Relaxed crystal structures

KHF2 (I4/mcm), relaxed in PBE:
{"group": "I4/mcm", "cell": {"a": 5.751, "c": 6.93}, "sites": [["K", "4a", 0, 0, 0.25], ["H", "4d", 0, 0.5, 0], ["F", "8h", 0.1414, 0.6414, 0]]}

Be(HF2)2 (I-42d), relaxed in PBE:
{"group": "I-42d", "cell": {"a": 9.208, "c": 5.085}, "sites": [["Be", "4a", 0, 0, 0], ["H", "8d", 0.0444, 0.25, 0.125], ["F", "16e", 0.0455, 0.1298, 0.1819]]}

Al(HF2)3 (P6322), relaxed in PBE:
{"group": "P6_322", "cell": {"a": 5.781, "c": 8.439}, "sites": [["Al", "2c", "1/3", "2/3", 0.25], ["H", "6g", 0.3739, 0, 0], ["F", "12i", 0.5965, 0.6702, 0.1279]]}

HF (Cmc21), relaxed in PBE:
{"group": "Cmc2_1", "cell": {"a": 4.09, "b": 5.607, "c": 4.102}, "sites": [["F", "4a", 0, 0.1163, 0.25], ["H", "4a", 0, 0.0232, 0.4555]]}
